Relaxed structures from a DFT study of these cases:
- bis(ethylcyclopentadienyl)ruthenium adsorbed on a full inhibitor layer of 1-octanethiol (bound by OctSH → C8H17S* + ½ H2; 6.1 per nm²) on bare Cu(111)
- the reaction [C8H17S]* + Ru(EtCp)2 → EtCp* + [C8H17S]Ru(EtCp) (Ru(EtCp)2 = bis(ethylcyclopentadienyl)ruthenium) at a full inhibitor layer of 1-octanethiol (bound by OctSH → C8H17S* + ½ H2; 6.1 per nm²) on bare Cu(111)
- the reaction Ru(EtCp)2 → C14H17Ru* + H* (by C-H scission; Ru(EtCp)2 = bis(ethylcyclopentadienyl)ruthenium) at a full inhibitor layer of 1-octanethiol (bound by OctSH → C8H17S* + ½ H2; 6.1 per nm²) on bare Cu(111)
- the reaction Ru(EtCp)2 → Ru(EtCp)* + EtCp* (Ru(EtCp)2 = bis(ethylcyclopentadienyl)ruthenium) at a full inhibitor layer of 1-octanethiol (bound by OctSH → C8H17S* + ½ H2; 6.1 per nm²) on bare Cu(111)
- bis(ethylcyclopentadienyl)ruthenium adsorbed on a full inhibitor layer of 1-octanethiol (bound by OctSH → C8H17S* + ½ H2; 6.1 per nm²), less one molecule per cell, on bare Cu(111)
- the reaction [C8H17S]* + Ru(EtCp)2 → EtCp* + [C8H17S]Ru(EtCp) (Ru(EtCp)2 = bis(ethylcyclopentadienyl)ruthenium) at a full inhibitor layer of 1-octanethiol (bound by OctSH → C8H17S* + ½ H2; 6.1 per nm²), less one molecule per cell, on bare Cu(111)
- the reaction Ru(EtCp)2 → C14H17Ru* + H* (by C-H scission; Ru(EtCp)2 = bis(ethylcyclopentadienyl)ruthenium) at a full inhibitor layer of 1-octanethiol (bound by OctSH → C8H17S* + ½ H2; 6.1 per nm²), less one molecule per cell, on bare Cu(111)
- the reaction Ru(EtCp)2 → Ru(EtCp)* + EtCp* (Ru(EtCp)2 = bis(ethylcyclopentadienyl)ruthenium) at a full inhibitor layer of 1-octanethiol (bound by OctSH → C8H17S* + ½ H2; 6.1 per nm²), less one molecule per cell, on bare Cu(111)

They can include metastable forms and reference structures, such as a clean host or a free molecule. Learned potentials proposed many of the starting structures, and made any amorphous part.

A slab (C78Cu108H154RuS8), relaxed in r2SCAN+rVV10 with the first 54 atoms held:
349
Lattice="13.0813 0 0 -6.5407 11.3288 0 0 0 37.5" pbc="T T F"
Cu 2.907 0 6
Cu 7.267 0 6
Cu 11.628 0 6
Cu 0.727 1.259 6
Cu 5.087 1.259 6
Cu 9.448 1.259 6
Cu -1.454 2.518 6
Cu 2.907 2.518 6
Cu 7.267 2.518 6
Cu 0.727 3.776 6
Cu 5.087 3.776 6
Cu 9.448 3.776 6
Cu -1.454 5.035 6
Cu 2.907 5.035 6
Cu 7.267 5.035 6
Cu -3.634 6.294 6
Cu 0.727 6.294 6
Cu 5.087 6.294 6
Cu -1.454 7.553 6
Cu 2.907 7.553 6
Cu 7.267 7.553 6
Cu -3.634 8.811 6
Cu 0.727 8.811 6
Cu 5.087 8.811 6
Cu -5.814 10.07 6
Cu -1.453 10.07 6
Cu 2.907 10.07 6
Cu 1.454 0 8.056
Cu 5.814 0 8.056
Cu 10.174 0 8.056
Cu -0.727 1.259 8.056
Cu 3.634 1.259 8.056
Cu 7.994 1.259 8.056
Cu 1.454 2.518 8.056
Cu 5.814 2.518 8.056
Cu 10.174 2.518 8.056
Cu -0.727 3.776 8.056
Cu 3.634 3.776 8.056
Cu 7.994 3.776 8.056
Cu -2.907 5.035 8.056
Cu 1.454 5.035 8.056
Cu 5.814 5.035 8.056
Cu -0.727 6.294 8.056
Cu 3.634 6.294 8.056
Cu 7.994 6.294 8.056
Cu -2.907 7.553 8.056
Cu 1.454 7.553 8.056
Cu 5.814 7.553 8.056
Cu -5.087 8.811 8.056
Cu -0.727 8.811 8.056
Cu 3.634 8.811 8.056
Cu -2.907 10.07 8.056
Cu 1.454 10.07 8.056
Cu 5.814 10.07 8.056
Cu 2.168 1.249 10.135
Cu 10.891 1.244 10.132
Cu 6.532 1.251 10.137
Cu -0.004 2.519 10.096
Cu 4.351 2.507 10.074
Cu 8.719 2.526 10.113
Cu 10.886 3.747 10.106
Cu 2.172 3.752 10.101
Cu 6.543 3.75 10.095
Cu -0.007 5.026 10.11
Cu 4.32 5.025 10.093
Cu 8.717 5.025 10.107
Cu -2.197 6.301 10.104
Cu 2.17 6.298 10.099
Cu 6.542 6.299 10.093
Cu -0.003 7.531 10.099
Cu 4.352 7.543 10.078
Cu 8.72 7.525 10.116
Cu -2.192 8.807 10.133
Cu 2.168 8.802 10.137
Cu 6.531 8.801 10.139
Cu -4.358 10.067 10.094
Cu 0 10.067 10.091
Cu 4.363 10.063 10.101
Cu -2.177 11.315 10.099
Cu 2.184 11.314 10.091
Cu 6.543 11.312 10.092
Cu 0.735 1.262 12.139
Cu 5.09 1.293 12.148
Cu 9.453 1.276 12.138
Cu 5.084 3.806 12.096
Cu -1.446 5.026 12.088
Cu 7.228 5.027 12.103
Cu 5.084 6.248 12.096
Cu -3.633 8.782 12.146
Cu 0.732 8.797 12.144
Cu -5.808 10.114 12.135
Cu -1.447 10.128 12.14
Cu 2.916 10.118 12.143
Cu -3.625 11.27 12.145
Cu 0.734 11.275 12.131
Cu 5.096 11.26 12.14
Cu -1.45 2.576 12.157
Cu 2.928 2.571 12.153
Cu 7.241 2.602 12.185
Cu 0.74 3.74 12.161
Cu 9.462 3.772 12.204
Cu 2.908 5.028 12.152
Cu -3.622 6.284 12.203
Cu 0.738 6.316 12.167
Cu -1.454 7.474 12.15
Cu 2.926 7.482 12.15
Cu 7.236 7.451 12.182
Cu 5.087 8.764 12.156
S 7.934 1.242 13.887
S 12.29 1.24 13.892
S 3.564 1.255 13.912
S -0.814 8.811 13.884
S 3.536 8.806 13.91
S 7.909 8.813 13.886
S 1.275 5.025 13.985
S 9.371 5.031 14.093
H -1.649 4.15 15.041
H 3.298 4.153 15.002
H -1.641 5.92 15.016
H 3.287 5.932 14.992
H 1.01 0.37 15.232
H 0.977 2.143 15.243
H 5.333 2.209 15.245
H 9.698 2.206 15.197
C -2.253 5.04 15.238
C 2.687 5.04 15.193
H -3.418 7.894 15.244
H 0.953 9.705 15.25
H 5.394 0.442 15.252
H 9.733 0.434 15.258
C 0.362 1.244 15.338
C 9.086 1.311 15.332
H 0.922 7.932 15.289
H 5.287 7.889 15.294
H -3.422 9.668 15.289
H 5.332 9.658 15.268
C 4.73 1.304 15.351
C -4.052 8.777 15.357
C 0.304 8.831 15.356
C 4.673 8.791 15.37
C -0.433 1.227 16.628
C 3.941 1.283 16.645
C 8.299 1.344 16.627
H -1.111 2.087 16.645
H 7.667 2.239 16.641
C 2.099 5.046 16.591
H 7.604 7.827 16.645
H -1.208 8.015 16.636
C -4.869 8.739 16.635
C 3.857 8.83 16.648
C -0.522 8.87 16.626
H 7.508 9.579 16.64
H -1.155 9.765 16.624
H 12.008 0.337 16.65
H 3.329 0.374 16.681
H 7.618 0.485 16.66
H 3.234 2.121 16.652
H 1.446 4.172 16.706
C -2.784 5.063 16.663
H 1.443 5.919 16.696
H 3.161 7.983 16.66
H 3.234 9.732 16.652
H 9.637 4.199 16.81
H -3.423 5.946 16.79
H -1.063 4.178 17.631
H 3.785 4.179 17.635
H -1.044 5.929 17.615
H 3.779 5.934 17.624
C -1.705 5.062 17.743
C 3.129 5.055 17.716
H 9.83 0.43 17.842
H 1.098 2.139 17.841
H 9.884 2.178 17.832
H 5.443 2.261 17.847
H 1.133 0.388 17.855
H 5.537 0.513 17.874
C 0.454 1.25 17.868
C 9.195 1.325 17.861
C 4.83 1.351 17.883
H 5.35 7.9 17.899
H -3.291 7.963 17.885
H 0.971 7.954 17.882
C -4.005 8.795 17.891
C 4.721 8.8 17.904
C 0.336 8.851 17.885
H 5.415 9.649 17.893
H -3.397 9.709 17.877
H 1.026 9.705 17.876
H 1.78 4.182 19.14
C -2.314 5.081 19.142
C 2.435 5.061 19.072
H 1.762 5.929 19.121
H 3.402 0.423 19.196
H 12.088 0.36 19.187
H 7.707 0.504 19.177
C -0.35 1.249 19.16
C 4.027 1.326 19.176
C 8.4 1.356 19.159
H -1.034 2.107 19.161
H 3.325 2.17 19.184
H 7.769 2.253 19.177
H -2.96 5.964 19.24
H 7.652 7.835 19.187
H -1.179 8.023 19.166
H 3.209 7.98 19.196
C -4.826 8.752 19.173
C 3.893 8.838 19.181
C -0.492 8.878 19.162
H 7.538 9.582 19.171
H 3.25 9.728 19.168
H -1.13 9.772 19.164
H 10.102 4.214 19.254
H -0.642 4.198 20.178
H -0.631 5.949 20.173
H 4.009 5.972 20.229
H 4.029 4.217 20.256
C -1.293 5.078 20.273
C 3.361 5.087 20.279
H 1.202 0.434 20.408
H 9.919 0.439 20.378
H 5.586 0.523 20.423
C 0.514 1.289 20.412
C 9.267 1.322 20.409
C 4.886 1.369 20.432
H 1.152 2.183 20.385
H 9.942 2.187 20.41
H 5.513 2.27 20.419
H 0.992 7.961 20.42
C -3.98 8.82 20.437
C 0.355 8.856 20.425
H -3.357 9.724 20.409
H 1.047 9.709 20.413
H 5.409 9.705 20.438
H -3.277 7.978 20.452
H 5.379 7.957 20.47
C 4.73 8.843 20.453
H 1.943 4.207 21.635
C 2.578 5.101 21.585
H 1.884 5.952 21.575
H 3.431 0.441 21.712
H 7.794 0.435 21.698
H 12.15 0.394 21.731
C -0.291 1.285 21.704
C 4.069 1.334 21.716
C 8.461 1.308 21.7
H -0.978 2.141 21.711
H 3.38 2.189 21.733
H 7.802 2.185 21.732
C -1.93 5.084 21.658
H -1.136 8.024 21.737
H 3.222 8.012 21.742
C -4.798 8.817 21.721
C -0.458 8.887 21.711
C 3.888 8.884 21.719
H -5.492 9.668 21.713
H -1.105 9.774 21.713
H 3.225 9.758 21.684
H 10.483 4.218 21.758
H -2.573 5.969 21.761
H 7.653 7.918 21.755
H -0.268 4.181 22.672
H -0.238 5.928 22.676
H 4.14 4.333 22.848
C -0.905 5.066 22.785
C 3.443 5.18 22.834
H 4.063 6.082 22.78
H 10.02 0.437 22.898
H 1.273 0.472 22.929
H 5.623 0.503 22.945
H 1.213 2.216 22.922
H -3.263 9.737 22.91
H 1.098 9.744 22.909
C 0.58 1.32 22.952
C 4.918 1.341 22.98
C 9.323 1.281 22.954
H 5.537 2.246 23
H 9.948 2.181 22.98
H -3.29 7.994 23.012
H 1.054 8.001 22.95
H 5.373 8.061 23.047
C -3.94 8.878 22.978
C 0.413 8.891 22.958
C 4.708 8.932 23.002
H 5.37 9.805 22.971
H 6.209 5.736 23.669
C 2.626 5.202 24.12
H 1.902 6.023 24.109
C 8.5 1.196 24.231
C -0.216 1.302 24.25
H 2.057 4.274 24.243
C -1.528 5.074 24.172
H 3.166 9.841 24.228
H 3.48 0.35 24.273
H 7.913 0.273 24.262
H 12.243 0.405 24.32
C 4.088 1.259 24.254
H 7.804 2.034 24.294
H 3.402 2.108 24.332
H -0.882 2.166 24.314
H -2.224 4.24 24.298
H -2.092 5.995 24.342
H 3.231 8.083 24.343
C -0.376 8.942 24.258
C -4.757 8.964 24.258
C 3.844 8.984 24.254
H -1.001 9.838 24.306
H -5.369 9.871 24.272
H -1.037 8.077 24.351
H 7.651 8.11 24.359
C 6.666 5.162 24.461
H 8.758 5.951 24.512
C 8.016 5.274 24.906
H -0.769 5.002 24.954
H 3.261 5.33 24.999
H 9.133 1.221 25.122
H 0.441 1.321 25.123
H 4.72 1.256 25.145
H 5.009 3.819 25.147
H -4.117 8.98 25.145
H 0.286 8.951 25.127
C 6.032 4.151 25.246
H 4.447 9.067 25.158
C 8.213 4.334 25.963
C 6.982 3.631 26.183
H 6.305 8.645 26.242
H 9.135 4.18 26.504
H 6.848 1.554 26.575
Ru 6.681 5.757 26.567
H 4.13 7.165 26.824
C 6.248 7.86 26.98
C 6.742 2.496 27.128
H 3.802 4.159 27.254
C 5.098 7.073 27.292
H 5.701 2.533 27.465
H 2.754 5.459 27.817
C 7.319 7.428 27.817
H 8.321 7.828 27.823
H 8.716 2.341 28.018
C 3.408 4.65 28.146
C 7.679 2.477 28.329
C 5.448 6.146 28.327
C 6.825 6.377 28.647
H 2.795 3.933 28.694
H 7.616 3.417 28.881
H 7.429 1.66 29.006
C 4.544 5.172 29.017
H 5.147 4.336 29.383
H 7.389 5.844 29.398
H 4.123 5.655 29.908

A slab (C63Cu108H128S7), relaxed in r2SCAN+rVV10 with the first 54 atoms held:
306
Lattice="13.0813 0 0 -6.5407 11.3288 0 0 0 37.5" pbc="T T F"
Cu 2.907 0 6
Cu 7.267 0 6
Cu 11.628 0 6
Cu 0.727 1.259 6
Cu 5.087 1.259 6
Cu 9.448 1.259 6
Cu -1.454 2.518 6
Cu 2.907 2.518 6
Cu 7.267 2.518 6
Cu 0.727 3.776 6
Cu 5.087 3.776 6
Cu 9.448 3.776 6
Cu -1.454 5.035 6
Cu 2.907 5.035 6
Cu 7.267 5.035 6
Cu -3.634 6.294 6
Cu 0.727 6.294 6
Cu 5.087 6.294 6
Cu -1.454 7.553 6
Cu 2.907 7.553 6
Cu 7.267 7.553 6
Cu -3.634 8.811 6
Cu 0.727 8.811 6
Cu 5.087 8.811 6
Cu -5.814 10.07 6
Cu -1.453 10.07 6
Cu 2.907 10.07 6
Cu 1.454 0 8.056
Cu 5.814 0 8.056
Cu 10.174 0 8.056
Cu -0.727 1.259 8.056
Cu 3.634 1.259 8.056
Cu 7.994 1.259 8.056
Cu 1.454 2.518 8.056
Cu 5.814 2.518 8.056
Cu 10.174 2.518 8.056
Cu -0.727 3.776 8.056
Cu 3.634 3.776 8.056
Cu 7.994 3.776 8.056
Cu -2.907 5.035 8.056
Cu 1.454 5.035 8.056
Cu 5.814 5.035 8.056
Cu -0.727 6.294 8.056
Cu 3.634 6.294 8.056
Cu 7.994 6.294 8.056
Cu -2.907 7.553 8.056
Cu 1.454 7.553 8.056
Cu 5.814 7.553 8.056
Cu -5.087 8.811 8.056
Cu -0.727 8.811 8.056
Cu 3.634 8.811 8.056
Cu -2.907 10.07 8.056
Cu 1.454 10.07 8.056
Cu 5.814 10.07 8.056
Cu 2.174 1.246 10.138
Cu 10.902 1.235 10.127
Cu 6.522 1.264 10.123
Cu -0.004 2.513 10.095
Cu 4.353 2.513 10.073
Cu 8.728 2.489 10.121
Cu 10.881 3.741 10.113
Cu 2.173 3.757 10.1
Cu 6.548 3.773 10.093
Cu 0.009 5.018 10.103
Cu 4.335 5.04 10.121
Cu 8.691 4.991 10.13
Cu -2.182 6.289 10.091
Cu 2.169 6.3 10.101
Cu 6.543 6.277 10.126
Cu -0.004 7.535 10.098
Cu 4.346 7.533 10.076
Cu 8.714 7.536 10.071
Cu -2.183 8.799 10.13
Cu 2.163 8.812 10.126
Cu 6.537 8.794 10.118
Cu 4.364 10.048 10.129
Cu -4.358 10.065 10.102
Cu -0.007 10.07 10.079
Cu -2.184 11.309 10.099
Cu 2.175 11.309 10.09
Cu 6.54 11.308 10.096
Cu 7.209 0.024 12.102
Cu 0.746 1.244 12.129
Cu 5.073 1.28 12.146
Cu 7.261 2.536 12.128
Cu 2.926 2.561 12.145
Cu 5.081 3.791 12.068
Cu -1.456 4.999 12.077
Cu 9.458 6.229 12.076
Cu 0.721 6.31 12.145
Cu 5.098 6.268 12.143
Cu 7.305 7.485 12.141
Cu 2.855 7.578 12.137
Cu -3.602 8.749 12.131
Cu 0.702 8.818 12.137
Cu -5.809 10.084 12.142
Cu -1.449 10.099 12.138
Cu 9.464 1.221 12.155
Cu -1.464 2.546 12.162
Cu 0.72 3.712 12.159
Cu 9.465 3.743 12.221
Cu 2.9 5.041 12.164
Cu 7.239 5.041 12.244
Cu -1.474 7.433 12.178
Cu 5.104 8.745 12.152
Cu 2.935 10.029 12.17
Cu 5.108 11.229 12.173
Cu -3.628 11.254 12.167
S -0.69 1.22 13.907
S 3.63 1.193 13.941
S 1.401 4.928 13.949
S 4.272 7.45 13.934
S -0.771 8.715 13.909
S -5.018 8.874 13.906
S 2.168 11.231 13.909
C 7.466 3.036 14.213
H 7.12 2.015 14.311
C 6.641 4.202 14.311
H 5.557 4.205 14.381
C 8.816 3.45 14.473
H -2.734 6.321 14.467
H 9.649 2.781 14.636
C 7.484 5.305 14.588
C 8.82 4.832 14.74
H 7.154 6.316 14.777
H -1.543 4.144 14.902
H 4.979 9.507 15.024
H 0.949 7.52 15.111
H 2.998 3.65 15.219
C -3.098 5.627 15.242
H 1.024 0.235 15.265
H 1.139 2.002 15.257
H 3.334 5.397 15.293
H -3.096 8.357 15.257
C 0.404 8.447 15.315
C 4.937 8.459 15.334
H 1.107 9.284 15.272
H -3.515 10.064 15.341
H -1.274 11.321 15.253
C 4.755 0.949 15.4
H 10.242 1.024 15.385
C 0.452 1.161 15.367
H 5.495 1.749 15.376
C 2.551 4.637 15.37
C -3.923 9.053 15.386
C 9.487 0.255 15.546
H 5.965 8.121 15.465
C -1.933 4.769 15.712
H 3.469 10.67 15.826
H -1.105 5.39 16.057
H -3.449 6.263 16.064
H 8.001 1.582 16.38
H -2.239 4.112 16.532
H 3.152 8.746 16.512
C 8.504 0.645 16.634
H -0.995 7.51 16.645
H 7.875 7.816 16.577
C 4.119 8.238 16.594
C -0.362 8.404 16.624
H 3.189 0.233 16.693
H 12.029 0.397 16.687
C 3.963 1.005 16.691
C -0.331 1.22 16.662
H 3.428 1.959 16.736
H -0.919 2.146 16.685
H 1.028 3.956 16.731
C 1.794 4.74 16.683
H 1.251 5.691 16.708
H 3.888 7.172 16.686
C -4.701 8.786 16.659
H -1.049 9.258 16.668
H 1.183 11.209 16.726
H -5.495 9.533 16.77
H 5.192 9.73 17.742
H 1.284 7.63 17.8
H -3.086 7.963 17.822
C 4.864 8.687 17.848
H 1.089 0.191 17.919
C 4.838 0.856 17.932
C 0.545 1.145 17.909
H 5.615 1.631 17.928
H 9.97 1.62 17.869
H 1.313 1.927 17.878
H 3.281 3.723 17.881
C 2.704 4.655 17.905
H 3.445 5.462 17.867
H 5.782 8.095 17.937
C 0.535 8.429 17.858
C -3.819 8.773 17.903
H 1.102 9.368 17.876
H -1.172 11.224 17.896
C 9.258 0.791 17.953
H -3.237 9.7 17.956
H 3.326 11.22 18.11
H 7.827 1.939 19.092
H 7.877 7.674 19.127
C 4.048 8.538 19.125
H 3.198 9.23 19.106
H 3.24 0.183 19.209
H 7.625 0.203 19.225
H 12.008 0.529 19.185
C 4.028 0.946 19.219
C 8.381 0.997 19.179
C -0.27 1.277 19.189
H 3.502 1.908 19.245
H -0.775 2.253 19.196
C 1.933 4.74 19.218
H 1.324 5.654 19.221
H -0.762 7.318 19.167
H 3.609 7.532 19.157
C -0.261 8.296 19.151
C -4.629 8.607 19.182
H -1.066 9.042 19.156
H -5.372 9.412 19.246
H 1.222 3.906 19.277
H 5.34 9.758 20.346
H 9.93 1.813 20.434
H 3.467 3.834 20.43
C 2.832 4.73 20.447
H 3.522 5.583 20.401
H 1.405 7.737 20.399
H -3.073 7.766 20.411
H 5.696 8.047 20.412
C 0.579 8.46 20.41
C -3.782 8.602 20.447
C 4.868 8.766 20.388
H 1.053 9.451 20.4
H 1.039 0.136 20.455
H 9.8 0.07 20.491
C 4.86 0.794 20.484
C 9.203 0.992 20.463
C 0.553 1.12 20.459
H 5.646 1.559 20.498
H 1.369 1.853 20.463
H -3.169 9.512 20.474
H -1.157 11.157 20.464
H 3.243 0.135 21.746
H 11.984 0.551 21.718
C 8.382 1.084 21.741
C -0.268 1.269 21.733
H 7.805 2.018 21.745
H -0.677 7.3 21.72
H 7.872 7.6 21.709
H 3.554 7.672 21.692
C -0.219 8.298 21.697
C -4.609 8.518 21.723
C 4.06 8.646 21.673
H -1.055 9.008 21.698
H -5.331 9.345 21.741
H 3.259 9.395 21.676
H 7.641 0.274 21.756
C 4.035 0.894 21.76
H 3.514 1.86 21.78
H -0.735 2.263 21.753
H 1.383 3.916 21.815
C 2.064 4.776 21.761
H 1.423 5.667 21.779
H 3.644 5.642 22.932
H 1.459 7.798 22.941
H 5.69 8.033 22.927
C 4.906 8.797 22.931
H 1.07 9.5 22.923
H 5.43 9.76 22.897
H 1.023 0.079 22.968
H 9.841 0.093 22.958
C 4.861 0.742 23.03
C 9.24 1.008 22.997
C 0.552 1.069 23.001
H 5.648 1.505 23.039
H 1.379 1.788 23.011
H 9.959 1.835 22.993
H 3.613 3.893 22.962
C 2.968 4.78 22.987
H -3.068 7.712 22.987
C 0.619 8.501 22.952
C -3.768 8.555 22.992
H -3.146 9.457 22.981
H -1.157 11.107 23.004
C -0.172 8.334 24.242
C 4.101 8.696 24.22
H 3.251 0.083 24.331
H 7.728 0.197 24.328
H 12.014 0.467 24.315
C 4.035 0.844 24.305
C 8.433 1.032 24.288
C -0.263 1.206 24.278
H -0.726 2.195 24.344
C 2.192 4.816 24.296
H -0.619 7.338 24.301
H 7.878 7.616 24.321
H 3.6 7.728 24.296
C -4.601 8.526 24.266
H -0.987 9.061 24.303
H -5.289 9.375 24.305
H 3.327 9.467 24.267
H 3.545 1.819 24.379
H 7.852 1.954 24.372
H 1.535 3.947 24.385
H 1.563 5.709 24.352
H 0.463 8.468 25.12
H 4.74 8.81 25.099
H 4.656 0.715 25.194
H 9.08 0.966 25.165
H 0.358 1.07 25.166
H 2.857 4.822 25.161
H -3.972 8.564 25.157

A molecule (C15H26RuS), relaxed in r2SCAN+rVV10:
43
C15H26RuS
C -2.62 -2.915 1.024
C -2.397 -1.774 2.008
C -1.369 -0.768 1.509
C -1.137 0.389 2.471
C -0.185 1.459 1.944
C 1.254 0.991 1.748
C 2.256 2.131 1.603
C 1.936 3.146 0.523
S 1.892 2.436 -1.172
H -3.355 -3.631 1.394
H -1.691 -3.458 0.837
H -2.98 -2.537 0.064
H -3.344 -1.258 2.198
H -2.07 -2.176 2.973
H -1.69 -0.364 0.54
H -0.424 -1.288 1.314
H -0.755 0.001 3.423
H -2.101 0.858 2.698
H -0.163 2.292 2.657
H -0.573 1.864 1.004
H 1.552 0.381 2.61
H 1.319 0.194 0.939
H 2.286 2.657 2.567
H 3.256 1.724 1.43
H 2.698 3.928 0.509
H 0.977 3.633 0.712
Ru 1.53 0.251 -0.943
C 0.33 -1.449 -1.542
C 0.6 -0.557 -2.644
C -0.41 0.139 -3.498
C -1.637 0.623 -2.735
C 2.028 -0.52 -2.817
C 2.623 -1.357 -1.806
C 1.567 -1.948 -1.051
H -0.646 -1.696 -1.155
H 0.078 0.984 -3.99
H -0.719 -0.549 -4.295
H -1.34 1.317 -1.947
H -2.174 -0.208 -2.273
H -2.33 1.134 -3.404
H 2.558 0.048 -3.567
H 3.678 -1.526 -1.659
H 1.693 -2.601 -0.2
